Relaxed crystal structures

OsSeS (P213), relaxed in r2SCAN+rVV10:
{"group": "P2_13", "cell": {"a": 5.793}, "sites": [["Os", "4a", 0.9914, 0.9914, 0.9914], ["S", "4a", 0.3825, 0.3825, 0.3825], ["Se", "4a", 0.6204, 0.6204, 0.6204]]}

Ge4Se3S (R3m), relaxed in r2SCAN+rVV10:
{"group": "R3m", "cell": {"a": 7.744, "c": 10.369}, "sites": [["Ge", "3a", 0, 0, 0.47], ["Ge", "9b", 0.5051, 0.4949, 0.4719], ["Se", "9b", 0.4995, 0.5005, 0.0058], ["S", "3a", 0, 0, 0.0218]]}

GeSe (R-3m), relaxed in r2SCAN+rVV10:
{"group": "R-3m", "cell": {"a": 3.757, "c": 23.292}, "sites": [["Ge", "6c", 0, 0, 0.3748], ["Se", "6c", 0, 0, 0.0988]]}

Ge4Se3S (R-3m), relaxed in r2SCAN+rVV10:
{"group": "R-3m", "cell": {"a": 7.437, "c": 23.174}, "sites": [["Ge", "6c", 0, 0, 0.3755], ["Ge", "18h", 0.502, 0.498, 0.3754], ["Se", "18h", 0.4999, 0.5001, 0.1003], ["S", "6c", 0, 0, 0.0932]]}

Ge9Se6S2 (R-3m), no spin, relaxed in r2SCAN+rVV10:
{"group": "R-3m", "cell": {"a": 7.49, "c": 25.298}, "sites": [["Ge", "6c", 0, 0, 0.3712], ["Ge", "18h", 0.5058, 0.4942, 0.3716], ["Ge", "3b", 0, 0, 0.5], ["Se", "18h", 0.4967, 0.5033, 0.0941], ["S", "6c", 0, 0, 0.0852]]}

Sn4Se3S (R-3m), relaxed in r2SCAN+rVV10:
{"group": "R-3m", "cell": {"a": 8.029, "c": 24.142}, "sites": [["Sn", "6c", 0, 0, 0.3811], ["Sn", "18h", 0.5016, 0.4984, 0.3812], ["Se", "18h", 0.5, 0.5, 0.107], ["S", "6c", 0, 0, 0.0998]]}

Pt3Se2S4 (P3m1), relaxed in r2SCAN+rVV10:
{"group": "P3m1", "cell": {"a": 3.609, "c": 15.532}, "sites": [["Pt", "1a", 0, 0, 0], ["Pt", "1a", 0, 0, 0.3412], ["Pt", "1a", 0, 0, 0.6827], ["S", "1b", "1/3", "2/3", 0.0771], ["S", "1b", "1/3", "2/3", 0.4196], ["S", "1b", "1/3", "2/3", 0.7609], ["Se", "1c", "2/3", "1/3", 0.2547], ["Se", "1c", "2/3", "1/3", 0.5961], ["S", "1c", "2/3", "1/3", 0.923]]}

Pt2Se3S (P-3m1), relaxed in r2SCAN+rVV10:
{"group": "P-3m1", "cell": {"a": 7.353, "c": 5.299}, "sites": [["Pt", "1a", 0, 0, 0], ["Pt", "3e", 0.5, 0, 0], ["S", "2d", "1/3", "2/3", 0.2114], ["Se", "6i", 0.834, 0.166, 0.253]]}

Ge4Se3S (P63mc), relaxed in r2SCAN+rVV10:
{"group": "P6_3mc", "cell": {"a": 7.43, "c": 15.474}, "sites": [["Ge", "2a", 0, 0, 0.1868], ["Ge", "6c", 0.4979, 0.5021, 0.1865], ["Ge", "2b", "2/3", "1/3", 0.3121], ["Ge", "6c", 0.1687, 0.8313, 0.3133], ["S", "2b", "1/3", "2/3", 0.1095], ["S", "2b", "1/3", "2/3", 0.3902], ["Se", "6c", 0.8336, 0.1664, 0.0993], ["Se", "6c", 0.8323, 0.1677, 0.4003]]}
